Relaxed surfaces of Nb2Zr2AsC3 (P63/mmc)

Miller indices refer to the conventional cell with roughly a = 3.3 Å, c = 22.6 Å. A slab's termination, or an adsorbate's site, needn't be the most stable one. Unless it was free, the lattice is the bulk crystal's, which may come from another functional.

A (0001) slab with As beyond the crystal's formula (As3C6Nb4Zr4), relaxed in r2SCAN:
17
Lattice="3.3099 0 0 -1.6549 2.8664 0 0 0 38.0354" pbc="T T F"
As 0 1.911 7.407
Nb 0 0 9.364
C 1.655 0.955 10.486
Zr 0 1.911 11.956
C 0 0 13.253
Zr 1.655 0.955 14.624
C 0 1.911 16.03
Nb 0 0 17.152
As 1.655 0.955 19.018
Nb 0 0 20.883
C 0 1.911 22.005
Zr 1.655 0.955 23.411
C 0 0 24.783
Zr 0 1.911 26.08
C 1.655 0.955 27.549
Nb 0 0 28.671
As 0 1.911 30.629
